Relaxed point defects in Sr3WO6 (Cc)

Each is one defect in a periodic cell, named by the atoms that it adds and removes. Nearby atoms may have rearranged, and its site needn't be the most stable one. Unless it was free, the lattice is the bulk crystal's, which may come from another functional.

One interstitial He atom (HeO36Sr18W6), relaxed in r2SCAN with the lattice free:
61
Lattice="10.0878 0.0811 0.0394 -5.1152 -8.925 -0.1008 -7.0284 -17.9124 -9.8351" pbc="T T T"
Sr -2.066 -25.578 -9.832
Sr -2.908 -19.23 -9.451
O -5.244 -18.401 -9.015
Sr -4.525 -22.497 -8.792
Sr 0.876 -19.598 -8.655
O -6.935 -24.253 -8.626
O -9.351 -22.366 -8.57
O -6.597 -20.749 -8.511
O -1.46 -20.853 -8.367
O 0.785 -16.151 -8.437
O -1.675 -23.575 -8.26
O -1.182 -17.959 -8.214
Sr -4.126 -16.235 -8.096
O -4.142 -20.41 -7.396
W -5.777 -19.365 -7.354
O -7.41 -18.363 -7.35
W -0.721 -16.36 -7.26
W 4.35 -13.264 -7.195
O -0.209 -14.636 -6.485
Sr -2.488 -13.51 -6.507
O -4.791 -18.019 -6.447
O -4.63 -11.986 -6.258
O -2.273 -16.516 -6.153
Sr 2.435 -15.973 -6.154
O -4.821 -14.73 -6.208
Sr -2.214 -19.219 -6.071
O 0.268 -17.234 -5.932
O 3.098 -13.121 -5.801
O -1.223 -11.383 -5.678
Sr 0.789 -12.954 -5.083
Sr -3.43 -10.206 -4.933
Sr -4.408 -16.433 -4.567
O -1.683 -8.508 -4.129
Sr -5.294 -13.024 -3.958
O 1.596 -15.318 -3.867
O -2.79 -14.441 -3.925
O 1.677 -10.98 -3.895
O 4.202 -10.193 -3.743
Sr 4.38 -7.443 -3.659
O -3.087 -11.892 -3.194
O -0.518 -13.016 -3.096
Sr -0.641 -10.535 -3.086
He 2.124 -13.279 -2.963
O 2.21 -8.533 -2.914
O -0.832 -6.239 -2.812
W -2.333 -7.474 -2.576
W 2.759 -10.318 -2.473
W 2.89 -4.548 -2.353
O -3.783 -8.671 -2.338
O 3.658 -11.895 -1.851
O -1.071 -8.563 -1.518
O 3.763 -6.007 -1.432
O 1.253 -10.685 -1.303
Sr -4.188 -10.858 -1.198
O 1.391 -4.879 -1.221
O -2.897 -6.507 -0.975
O 3.625 -9.416 -0.949
O 3.426 -3.22 -0.855
Sr 1.385 -7.622 -0.839
Sr 5.79 -4.28 -0.782
Sr -0.901 -5.057 -0.581

One interstitial Cu atom (CuO36Sr18W6, charge +1), loosely relaxed in r2SCAN:
61
Lattice="-10.0742 0 0.012 -5.0371 8.8463 0.006 3.2469 0 -9.6506" pbc="T T T"
Sr -7.477 7.597 -9.239
O -1.719 1.627 -8.771
O -9.998 8.463 -8.763
Sr -8.4 4.164 -8.65
O -6.054 5.517 -8.576
O -1.472 6.295 -8.606
Sr -3.85 7.058 -8.532
O 0.961 1.615 -8.357
O -6.252 2.917 -7.975
O -3.747 4.148 -7.887
Sr -3.965 1.66 -7.761
Cu -0.949 4.779 -7.788
O -5.805 8.353 -7.512
O -8.991 6.361 -7.349
W -0.562 1.355 -7.244
W -10.599 7.491 -7.192
O -12.212 8.465 -7.152
W -5.461 4.499 -7.143
O -0.327 3.357 -6.828
O -2.092 1.512 -6.057
O -7.028 4.661 -6.061
O -4.633 5.887 -6.131
O -9.586 8.647 -6.133
Sr -7.352 1.881 -5.995
O 0.492 0.972 -5.691
O -4.901 3.152 -5.712
O -11.221 6.439 -5.678
Sr -7.223 7.544 -5.638
Sr -2.606 4.252 -5.534
Sr -9.249 4.818 -5.24
Sr -3.55 7.722 -4.837
Sr -4.345 1.345 -4.295
O -6.718 0.476 -4.072
Sr -5.867 4.556 -3.767
Sr -0.647 1.747 -3.673
O -8.316 6.327 -3.587
O -7.971 2.887 -3.55
O -5.738 7.13 -3.534
O -10.738 4.423 -3.424
O -2.908 3.039 -3.332
O -2.568 0.122 -3.215
O -3.031 5.765 -3.202
Sr -10.66 7.153 -3.157
O -8.987 0.514 -2.455
W -7.293 1.395 -2.41
O -5.563 2.31 -2.342
W -7.192 7.335 -2.306
W -2.183 4.359 -2.227
Sr -8.995 4.489 -1.536
O -6.717 5.613 -1.517
O -11.636 8.734 -1.525
O -11.167 2.951 -1.28
Sr -3.888 7.115 -1.189
O -8.776 7.526 -1.225
O -11.379 5.709 -1.113
Sr -3.347 1.411 -1.039
O -3.446 4.101 -0.872
O -6.23 8.219 -0.943
O -7.811 2.355 -0.823
Sr -5.764 3.731 -0.296
Sr -9.967 1.204 0.005

One interstitial Cu atom (CuO36Sr18W6, charge +3), loosely relaxed in r2SCAN:
61
Lattice="-10.0742 0 0.012 -5.0371 8.8463 0.006 3.2469 0 -9.6506" pbc="T T T"
Sr -7.703 7.428 -9.294
O -10.152 8.32 -8.748
O -1.529 2.317 -8.612
Sr -9.147 4.092 -8.63
O -5.922 5.559 -8.604
Sr -4.436 7.733 -8.643
O -1.288 5.816 -8.392
O 0.935 1.375 -8.238
Sr -3.886 1.644 -7.902
O -6.378 3.045 -7.829
O -3.592 4.347 -7.769
O -6.432 8.695 -7.729
Cu -2.833 6.001 -7.442
O -8.913 6.26 -7.34
O -2.317 7.79 -7.241
W -0.66 1.529 -7.136
W -5.525 4.558 -7.102
W -10.422 7.298 -7.127
O 0.046 3.177 -6.447
O -4.342 6.15 -6.394
O -9.648 8.684 -6.21
O -2.194 1.699 -5.992
Sr -7.62 1.762 -5.976
O -6.703 5.214 -5.881
O -4.816 3.341 -5.759
O 0.234 0.581 -5.702
O -11.003 6.362 -5.588
Sr -7.103 7.778 -5.558
Sr -2.29 4.11 -5.49
Sr -9.001 4.825 -5.049
Sr -3.514 7.691 -4.666
Sr -4.411 1.424 -4.383
O -6.748 0.507 -4.035
Sr -5.49 4.695 -3.657
Sr -0.582 1.698 -3.56
O -8.103 2.809 -3.606
O -8.399 6.577 -3.614
O -5.728 7.259 -3.485
O -2.97 3.069 -3.365
O -10.728 4.388 -3.392
O -2.626 0.254 -3.2
O -3.037 5.777 -3.245
Sr -10.7 7.219 -3.096
W -7.29 1.498 -2.375
O -5.648 2.544 -2.421
O -8.889 0.468 -2.291
W -7.264 7.446 -2.327
W -2.199 4.345 -2.249
O -6.761 5.713 -1.626
O -6.292 0.204 -1.43
Sr -9.066 4.615 -1.386
O -1.317 2.954 -1.199
Sr -4.15 7.001 -1.162
O -8.834 7.579 -1.199
Sr -3.705 1.47 -1.142
O -3.653 4.314 -1.05
O -11.418 5.682 -1.131
O -6.293 8.307 -0.937
O -7.859 2.457 -0.773
Sr -5.868 3.978 -0.288
Sr -10.04 1.28 0.002

One interstitial Cu atom (CuO36Sr18W6, charge -1, atomic moments summing to 1.8 μB), loosely relaxed in r2SCAN:
61
Lattice="-10.0742 0 0.012 -5.0371 8.8463 0.006 3.2469 0 -9.6506" pbc="T T T"
Sr -7.683 7.354 -9.192
O -10.084 8.284 -8.874
Sr -9.09 4.175 -8.637
O -6.547 5.165 -8.48
O -1.154 5.84 -8.508
Sr -4.151 7.061 -8.512
O 0.921 1.605 -8.425
O -1.588 2.538 -8.448
O -3.928 4.398 -8.147
Sr -3.802 1.665 -7.992
O -6.076 8.588 -7.966
O -6.284 2.525 -7.653
O -2.28 8.104 -7.364
W -10.581 7.189 -7.334
O -8.907 6.29 -7.244
W -0.465 1.488 -7.126
W -5.584 4.434 -7.05
Cu -6.18 0.75 -6.891
O 0.096 3.281 -6.325
O -9.606 8.639 -6.322
Sr -2.282 4.166 -6.247
O -4.788 6.07 -6.239
O -2.066 1.428 -5.986
O -4.606 3.308 -5.765
Sr -6.888 7.546 -5.811
O -11.185 6.422 -5.692
O 0.44 0.593 -5.628
Sr -7.786 2.313 -5.582
O -6.962 4.668 -5.633
Sr -9.173 5.124 -5.013
Sr -3.3 7.59 -5.003
Sr -4.151 1.352 -4.425
O -6.738 0.563 -3.975
O -2.55 3.242 -3.75
Sr -5.324 4.75 -3.798
O -8.435 7.109 -3.832
Sr -0.561 1.576 -3.603
O -5.769 7.413 -3.509
O -8.281 2.833 -3.267
O -3.065 5.826 -3.28
O -10.519 4.88 -3.101
Sr -10.735 7.319 -2.944
O -2.6 0.468 -2.686
O -5.63 2.555 -2.526
W -2.112 4.368 -2.363
W -7.249 1.521 -2.301
W -7.274 7.454 -2.346
O -8.801 0.414 -2.205
O -6.802 5.611 -1.9
O -6.167 0.265 -1.29
O -11.158 3.062 -1.321
O -3.565 3.981 -1.23
Sr -9.029 4.503 -1.206
Sr -4.023 6.999 -1.247
O -8.828 7.207 -1.17
O -11.79 5.821 -1.044
Sr -3.872 1.302 -0.792
O -6.263 8.05 -0.829
O -7.73 2.411 -0.673
Sr -5.772 4.063 -0.341
Sr -10.163 1.203 0.004

One interstitial Cu atom (CuO36Sr18W6, atomic moments summing to 0.9 μB), loosely relaxed in r2SCAN:
61
Lattice="-10.0742 0 0.012 -5.0371 8.8463 0.006 3.2469 0 -9.6506" pbc="T T T"
Sr -7.669 7.368 -9.193
O -10.082 8.278 -8.865
Sr -9.038 4.177 -8.657
O -6.536 5.167 -8.494
O -1.156 5.821 -8.494
Sr -4.113 7.044 -8.53
O 0.92 1.594 -8.397
O -1.572 2.499 -8.39
O -3.918 4.405 -8.133
Sr -3.847 1.679 -7.993
O -6.049 8.643 -7.919
O -6.291 2.532 -7.645
O -2.285 8.093 -7.351
W -10.582 7.179 -7.33
O -8.904 6.276 -7.244
W -0.494 1.477 -7.136
W -5.585 4.444 -7.057
Cu -6.185 0.745 -6.903
O 0.072 3.207 -6.36
O -4.807 6.091 -6.256
O -9.605 8.636 -6.32
Sr -2.315 4.2 -6.2
O -2.072 1.421 -6.007
O -4.616 3.323 -5.768
Sr -6.954 7.515 -5.797
O 0.453 0.657 -5.712
O -6.969 4.67 -5.654
O -11.187 6.418 -5.68
Sr -7.732 2.32 -5.557
Sr -9.193 5.095 -5.017
Sr -3.307 7.605 -5
Sr -4.174 1.357 -4.432
O -6.741 0.567 -3.97
Sr -5.335 4.759 -3.791
O -8.432 7.052 -3.819
O -2.557 3.227 -3.746
Sr -0.567 1.564 -3.572
O -5.773 7.437 -3.535
O -8.281 2.835 -3.272
O -3.074 5.82 -3.29
O -10.529 4.867 -3.11
Sr -10.728 7.318 -2.948
O -2.617 0.456 -2.717
O -5.624 2.559 -2.527
W -2.118 4.368 -2.366
W -7.248 1.524 -2.292
W -7.268 7.45 -2.346
O -8.799 0.419 -2.196
O -6.783 5.616 -1.885
O -6.151 0.281 -1.275
O -11.161 3.054 -1.324
O -3.555 3.973 -1.208
Sr -9.03 4.51 -1.221
Sr -4.018 7.004 -1.25
O -8.816 7.228 -1.154
O -11.784 5.827 -1.045
Sr -3.842 1.328 -0.841
O -6.256 8.062 -0.84
O -7.726 2.425 -0.669
Sr -5.764 4.054 -0.339
Sr -10.154 1.205 -0.002

One interstitial Cu atom (CuO36Sr18W6, charge +2, atomic moments summing to 0.9 μB), loosely relaxed in r2SCAN:
61
Lattice="-10.0742 0 0.012 -5.0371 8.8463 0.006 3.2469 0 -9.6506" pbc="T T T"
Sr -7.502 7.562 -9.257
O -1.719 1.678 -8.772
Sr -8.285 4.087 -8.704
O -10.001 8.441 -8.737
O -6.035 5.499 -8.572
O -1.593 6.336 -8.571
Sr -3.944 7.083 -8.547
O 0.955 1.64 -8.328
O -6.2 2.901 -7.957
O -3.693 4.172 -7.85
Cu -0.795 4.889 -7.856
Sr -3.943 1.655 -7.753
O -9.313 6.062 -7.551
O -5.867 8.385 -7.536
W -0.58 1.374 -7.248
W -10.689 7.553 -7.177
W -5.43 4.498 -7.125
O -12.217 8.553 -7.139
O -0.37 3.418 -6.861
O -9.44 8.459 -6.151
O -7.034 4.698 -6.086
O -4.655 5.92 -6.118
O -2.092 1.576 -6.046
Sr -7.397 1.952 -5.959
O 0.461 0.959 -5.695
O -4.91 3.161 -5.696
O -11.279 6.456 -5.703
Sr -2.587 4.239 -5.515
Sr -7.057 7.532 -5.549
Sr -9.243 4.835 -5.227
Sr -3.535 7.739 -4.784
Sr -4.322 1.313 -4.33
O -6.693 0.487 -4.096
Sr -0.654 1.752 -3.657
Sr -5.853 4.544 -3.744
O -7.964 2.89 -3.554
O -8.294 6.314 -3.57
O -10.764 4.396 -3.455
O -5.697 7.119 -3.469
O -2.956 3.045 -3.293
O -2.553 0.1 -3.232
O -3.008 5.779 -3.188
Sr -10.645 7.15 -3.156
O -8.971 0.506 -2.473
W -7.278 1.386 -2.419
O -5.551 2.293 -2.348
W -7.193 7.336 -2.278
W -2.187 4.364 -2.221
Sr -8.985 4.474 -1.579
O -6.725 5.622 -1.486
O -11.636 8.717 -1.534
O -11.194 2.921 -1.291
Sr -3.927 7.094 -1.197
O -8.772 7.542 -1.203
O -11.301 5.67 -1.135
Sr -3.353 1.417 -1.047
O -6.237 8.235 -0.923
O -7.8 2.344 -0.831
O -3.446 4.193 -0.824
Sr -5.787 3.725 -0.314
Sr -9.939 1.206 -0.018

One interstitial O atom (O37Sr18W6), relaxed in r2SCAN with the lattice free:
61
Lattice="10.1711 -0.059 0.1731 -5.0335 -8.7777 -0.0316 -6.9669 -17.5145 -9.7328" pbc="T T T"
Sr -1.783 -25.09 -9.576
Sr -2.661 -18.865 -9.181
O -5.214 -17.957 -8.883
O -6.794 -24.388 -8.699
O -6.851 -20.187 -8.711
Sr -3.643 -22.253 -8.63
O -1.085 -20.889 -8.487
Sr 0.937 -19.168 -8.446
O 0.855 -16.015 -8.353
O -8.96 -22.223 -7.894
Sr -4.111 -15.921 -7.853
O 3.698 -14.678 -7.784
O -4.289 -20.111 -7.615
O -1.036 -17.922 -7.607
W -5.939 -19.139 -7.534
O -7.35 -17.896 -7.255
W -0.649 -16.082 -7.18
W 4.53 -13.102 -6.997
O -0.146 -14.319 -6.566
O -4.756 -17.809 -6.292
O -2.238 -15.948 -6.06
O 5.356 -11.637 -6.053
O 2.998 -12.864 -5.891
O -1.398 -11.22 -5.872
Sr 2.62 -15.686 -5.793
O -5.064 -14.371 -5.71
Sr -2.572 -13.411 -5.739
O 0.316 -16.864 -5.636
Sr -1.724 -18.729 -5.434
Sr 0.759 -12.365 -5.295
O 0.874 -9.761 -5.137
Sr -3.432 -9.936 -4.889
Sr -4.269 -16.215 -4.375
O -1.689 -8.272 -4.005
Sr -6.046 -13.028 -3.773
Sr 4.599 -6.959 -3.515
O -2.797 -14.482 -3.378
O -0.525 -13.107 -3.374
O 2.164 -14.754 -3.35
O 1.936 -11.367 -3.333
O -2.864 -11.725 -3.164
O 4.519 -10.53 -3.249
O 2.638 -8.63 -3.058
Sr -0.479 -10.361 -3.022
O -3.912 -8.214 -2.354
W -2.212 -7.338 -2.334
O -0.509 -6.379 -2.332
W 2.946 -4.407 -2.213
W 2.96 -10.264 -2.134
O -1.438 -8.788 -1.419
Sr 6.189 -4.315 -1.373
Sr -4.02 -10.506 -1.294
O 3.966 -5.871 -1.218
O 8.456 -3.19 -1.226
O 1.36 -10.011 -1.083
Sr 1.664 -7.338 -0.979
O 3.87 -3.153 -1.031
O 1.64 -4.608 -0.87
O -2.729 -6.37 -0.751
O 3.926 -9.415 -0.741
Sr -0.664 -4.885 -0.161

One interstitial H atom (HO72Sr36W12, net moment 1 μB), relaxed in r2SCAN with the lattice free:
121
Lattice="-10.1253 -0.0269 -0.0084 -5.0391 8.8247 0.0261 -3.6371 -0.0754 -19.2528" pbc="T T T"
Sr -13.932 1.005 -19.249
Sr -14.685 7.366 -18.782
O -17.084 8.204 -18.393
Sr -15.845 4.063 -18.213
O -6.048 1.53 -18.016
O -8.672 2.345 -17.975
O -13.353 5.564 -17.972
O -8.295 5.798 -18.03
Sr -11.078 7.019 -18.042
O -10.978 4.319 -17.824
O -13.405 2.843 -17.63
O -12.986 8.568 -17.552
Sr -11.018 1.582 -17.525
W -7.613 7.113 -16.942
O -15.971 6.354 -16.786
O -9.158 8.2 -16.826
W -7.485 1.419 -16.746
W -12.542 4.368 -16.718
O -6.915 3.145 -16.033
Sr -9.321 4.148 -15.841
O -16.902 8.715 -15.766
O -11.571 5.9 -15.737
O -9.011 1.247 -15.58
Sr -4.257 1.803 -15.57
O -11.615 3.043 -15.502
Sr -13.775 7.322 -15.452
O -6.467 0.558 -15.382
O -13.869 4.54 -15.376
O -8.073 6.314 -15.268
H -17.569 8.724 -15.047
Sr -5.982 4.91 -14.621
Sr -10.264 7.51 -14.418
Sr -10.955 1.326 -13.945
O -3.372 0.396 -13.675
Sr -12.222 4.624 -13.455
O -15.295 6.949 -13.476
O -9.413 3.202 -13.359
Sr -7.37 1.516 -13.223
O -4.941 2.599 -13.217
O -12.639 7.261 -13.163
O -7.264 4.744 -12.652
O -9.903 5.735 -12.743
Sr -7.465 7.184 -12.535
O -9.406 0.359 -12.309
O -12.486 2.465 -12.177
O -5.508 0.276 -11.952
W -4.004 1.448 -12.034
W -14.142 7.312 -11.979
W -8.949 4.255 -11.908
O -13.735 5.46 -11.538
O -2.898 0.213 -10.992
O -7.934 2.891 -10.968
Sr -10.857 6.899 -10.751
O -15.684 7.16 -10.801
O -10.382 3.865 -10.731
Sr -5.892 4.506 -10.615
O -4.538 2.358 -10.452
O -8.454 5.656 -10.526
O -13.096 7.892 -10.451
Sr -10.689 1.177 -10.415
Sr -12.666 3.901 -10.023
Sr -6.979 1.075 -9.58
Sr -7.747 7.424 -9.14
O -10.142 8.276 -8.825
Sr -9.183 4.226 -8.517
Sr -14.159 6.984 -8.451
O -11.82 2.359 -8.352
O -11.408 5.885 -8.351
O -9.202 1.637 -8.308
O -6.364 5.593 -8.285
O -14.15 4.299 -8.191
O -6.4 2.902 -7.962
Sr -4.026 1.598 -7.918
O -16.096 8.579 -7.934
W -10.711 7.322 -7.173
O -12.404 8.229 -7.205
W -10.662 1.433 -7.089
W -5.602 4.395 -7.084
O -8.987 6.401 -7.122
O -4.926 -0.028 -6.298
O -10.193 3.161 -6.313
Sr -12.487 4.232 -6.207
O -4.628 5.867 -6.134
O -2.103 1.24 -5.969
Sr -7.384 1.709 -5.945
O -4.718 3.092 -5.893
O -6.919 4.6 -5.752
Sr -6.871 7.376 -5.815
O -9.668 0.59 -5.716
O -11.251 6.366 -5.596
Sr -9.144 4.921 -4.948
Sr -13.477 7.518 -4.841
Sr -4.109 1.217 -4.367
O -6.715 0.392 -3.971
O -8.432 7.097 -3.884
Sr -5.316 4.609 -3.789
O -2.639 3.226 -3.709
Sr -10.621 1.632 -3.625
O -8.166 2.64 -3.616
O -5.75 7.252 -3.525
O -13.164 5.761 -3.186
O -10.548 4.697 -3.066
Sr -10.726 7.181 -2.958
O -2.472 0.413 -2.637
O -5.611 2.468 -2.517
W -7.291 1.465 -2.409
O -8.88 0.395 -2.259
W -12.243 4.277 -2.3
W -7.267 7.346 -2.347
O -6.982 5.45 -2.017
O -6.236 0.188 -1.368
O -11.253 2.948 -1.3
Sr -14.076 6.974 -1.238
O -8.826 7.233 -1.192
O -3.562 3.98 -1.109
Sr -9.172 4.529 -0.973
O -11.745 5.71 -0.973
Sr -3.922 1.256 -0.844
O -7.796 2.398 -0.808
O -6.21 7.799 -0.801
Sr -5.848 3.991 -0.396

One interstitial N atom (NO72Sr36W12, net moment 1 μB), relaxed in r2SCAN with the lattice free:
121
Lattice="-10.1489 -0.0441 -0.075 -5.0355 8.7898 0.008 -3.7748 -0.1151 -19.3658" pbc="T T T"
Sr -14.87 7.237 -18.965
O -17.246 8.11 -18.613
Sr -6.196 4.047 -18.387
O -8.768 2.302 -18.205
O -6.175 1.375 -18.143
Sr -11.144 7.01 -18.14
O -11.126 4.281 -18.034
O -13.4 5.557 -18.036
O -8.327 5.75 -18.042
Sr -11.111 1.463 -17.775
O -13.518 2.839 -17.827
O -13.223 8.468 -17.736
O -16.08 6.097 -16.99
W -7.676 1.319 -16.91
W -12.688 4.294 -16.892
W -7.601 7.158 -16.902
O -9.249 8.143 -16.879
O -7.075 3.029 -16.229
Sr -9.423 4.144 -16.117
O -16.758 8.456 -16.046
Sr -4.5 1.647 -15.881
O -11.663 5.724 -15.884
O -11.744 2.975 -15.807
O -9.184 1.248 -15.747
O -6.682 0.421 -15.57
Sr -14.147 7.248 -15.628
O -13.97 4.458 -15.53
O -8.173 6.239 -15.304
Sr -6.14 4.695 -14.751
Sr -10.415 7.427 -14.546
Sr -11.335 1.255 -14.189
O -3.654 0.372 -13.817
O -5.421 2.514 -13.638
Sr -12.296 4.651 -13.598
O -15.388 6.538 -13.56
O -9.703 3.204 -13.507
Sr -7.736 1.323 -13.42
O -12.843 7.245 -13.36
O -10.009 5.739 -12.789
Sr -7.588 7.069 -12.758
O -7.432 4.622 -12.728
O -9.811 0.19 -12.619
O -12.948 2.503 -12.619
W -4.413 1.521 -12.437
O -5.756 0.216 -12.141
W -14.31 7.187 -12.13
W -9.122 4.163 -12.029
O -13.623 5.508 -11.467
N -3.215 0.228 -11.152
O -8.236 2.671 -11.164
O -15.856 6.992 -10.984
O -10.598 3.822 -10.88
O -4.887 2.381 -10.809
Sr -11.027 6.793 -10.806
Sr -6.099 4.52 -10.624
O -8.559 5.474 -10.554
O -13.354 8.075 -10.642
Sr -10.289 1.101 -10.399
Sr -12.86 3.478 -10.281
O -2.63 0.884 -10.118
Sr -6.891 1.085 -9.704
Sr -7.716 7.346 -9.247
O -10.16 8.217 -8.919
Sr -9.509 4.222 -8.568
Sr -14.053 6.802 -8.592
O -11.464 5.873 -8.403
O -9.09 1.692 -8.25
O -11.662 2.501 -8.298
O -14.122 4.161 -8.334
O -6.256 5.603 -8.294
O -6.32 2.865 -8.057
O -15.962 8.544 -8.067
Sr -3.909 1.516 -7.914
O -12.425 8.161 -7.281
O -8.993 6.37 -7.213
W -10.717 7.299 -7.235
W -10.614 1.388 -7.131
W -5.538 4.32 -7.145
O -4.981 0.006 -6.36
Sr -12.457 4.186 -6.334
O -14.67 5.733 -6.262
O -10.184 3.081 -6.189
O -2.093 1.122 -6.033
Sr -7.373 1.674 -6.042
O -4.674 3.037 -5.931
Sr -6.781 7.286 -5.909
O -6.86 4.548 -5.817
O -9.661 0.542 -5.734
O -11.215 6.327 -5.664
Sr -9.079 4.888 -4.985
Sr -13.467 7.449 -4.935
Sr -4.062 1.135 -4.404
O -6.718 0.345 -4.02
O -8.423 7.138 -3.977
Sr -5.269 4.537 -3.836
Sr -10.593 1.663 -3.746
O -8.136 2.605 -3.686
O -2.643 3.201 -3.744
O -5.733 7.13 -3.579
O -13.069 5.767 -3.256
O -10.537 4.602 -3.139
Sr -10.727 7.113 -3.026
O -2.392 0.396 -2.641
O -5.605 2.402 -2.55
W -7.306 1.416 -2.482
W -12.257 4.229 -2.413
W -7.254 7.279 -2.423
O -8.908 0.366 -2.332
O -7.094 5.362 -2.166
O -6.273 0.139 -1.403
O -11.373 2.897 -1.357
Sr -14.062 6.875 -1.255
O -8.828 7.206 -1.264
O -3.652 4.087 -1.237
Sr -9.226 4.502 -0.999
O -11.694 5.602 -1.011
Sr -3.952 1.173 -0.904
O -7.839 2.365 -0.88
O -6.192 7.654 -0.849
Sr -5.916 3.982 -0.503
Sr -10.307 1.018 -0.157

One interstitial Fe atom (FeO72Sr36W12, net moment 2 μB), relaxed in r2SCAN with the lattice free:
121
Lattice="-10.1707 -0.0484 0.0141 -5.0437 8.7896 0.0607 -3.6114 -0.135 -19.3007" pbc="T T T"
Sr -14.682 7.255 -18.783
O -17.082 8.101 -18.469
Sr -5.974 4.089 -18.235
Sr -10.989 6.902 -18.1
O -5.987 1.492 -18.013
O -8.603 2.298 -18.013
O -8.141 5.746 -17.992
O -10.972 4.228 -17.89
O -13.272 5.495 -17.877
Sr -10.939 1.463 -17.647
O -13.344 2.782 -17.617
O -12.94 8.466 -17.588
O -9.178 8.073 -16.86
W -7.433 1.324 -16.773
O -15.903 6.26 -16.758
W -7.464 7.204 -16.842
W -12.518 4.247 -16.727
O -11.9 -0.12 -15.99
O -6.936 3.052 -16.019
Sr -9.219 4.125 -16.022
O -11.471 5.721 -15.771
Sr -4.113 1.546 -15.676
O -8.978 1.12 -15.617
O -11.559 2.956 -15.604
Sr -13.716 7.194 -15.451
O -6.436 0.446 -15.426
O -13.771 4.482 -15.345
O -7.984 6.232 -15.257
Sr -5.928 4.843 -14.684
Sr -10.163 7.377 -14.516
Sr -11.009 1.088 -14.074
O -3.425 0.21 -13.615
O -5.021 2.374 -13.508
Sr -11.868 4.523 -13.494
O -15.311 6.967 -13.527
O -9.515 3.181 -13.373
Sr -7.397 1.504 -13.311
O -12.628 7.178 -13.113
O -9.753 5.77 -12.747
O -7.202 4.546 -12.628
Sr -7.401 7.013 -12.536
Fe -14.407 3.589 -12.352
O -9.439 0.313 -12.261
O -12.573 2.411 -12.317
W -4.019 1.235 -12.08
W -14.173 7.261 -11.977
W -8.928 4.181 -11.91
O -5.643 0.365 -11.796
O -13.831 5.258 -11.763
O -2.887 0.147 -11.005
O -8.113 2.766 -10.934
O -10.505 3.96 -10.83
Sr -10.825 6.848 -10.756
O -15.673 6.96 -10.812
Sr -10.815 1.324 -10.462
O -4.414 2.474 -10.534
O -8.416 5.541 -10.488
O -13.119 7.618 -10.416
Sr -6.108 4.428 -10.23
Sr -12.715 4.082 -9.9
Sr -7.115 0.971 -9.519
Sr -7.828 7.378 -9.086
O -10.191 8.235 -8.817
Sr -9.338 4.189 -8.481
O -9.307 1.594 -8.343
O -11.876 2.464 -8.328
O -11.433 5.834 -8.329
Sr -14.325 7.013 -8.331
O -4.105 4.387 -8.174
O -6.41 5.738 -8.125
Sr -4.077 1.653 -7.971
O -6.48 2.941 -8.029
O -16.276 8.608 -7.953
O -12.44 8.22 -7.205
W -10.752 1.43 -7.084
O -9.057 6.336 -7.091
W -10.758 7.289 -7.14
W -5.637 4.405 -6.993
O -4.922 -0.046 -6.334
O -10.225 3.138 -6.288
Sr -12.567 4.207 -6.178
O -2.118 1.272 -5.974
Sr -7.429 1.734 -5.957
O -4.61 5.871 -6.023
O -4.722 3.03 -5.879
O -9.73 0.541 -5.762
Sr -6.899 7.317 -5.828
O -6.951 4.551 -5.659
O -11.319 6.353 -5.569
Sr -9.192 4.892 -4.919
Sr -13.527 7.497 -4.751
Sr -4.143 1.204 -4.389
O -6.721 0.4 -3.976
O -8.47 7.069 -3.86
Sr -5.281 4.605 -3.765
O -2.625 3.227 -3.708
Sr -10.679 1.558 -3.629
O -8.241 2.6 -3.601
O -5.787 7.251 -3.517
O -13.155 5.759 -3.093
O -10.579 4.682 -3.022
Sr -10.766 7.153 -2.9
O -2.513 0.421 -2.654
O -5.658 2.462 -2.511
W -7.33 1.443 -2.415
O -8.886 0.328 -2.277
W -12.27 4.235 -2.273
W -7.293 7.321 -2.345
O -6.994 5.435 -1.994
O -6.25 0.194 -1.34
O -11.31 2.89 -1.287
O -8.846 7.19 -1.156
O -3.596 3.992 -1.141
Sr -14.14 6.869 -1.103
Sr -9.219 4.509 -0.941
O -11.732 5.615 -0.865
Sr -3.925 1.221 -0.839
O -7.858 2.376 -0.808
O -6.228 7.806 -0.8
Sr -5.881 3.95 -0.42
Sr -10.311 1.049 -0.004
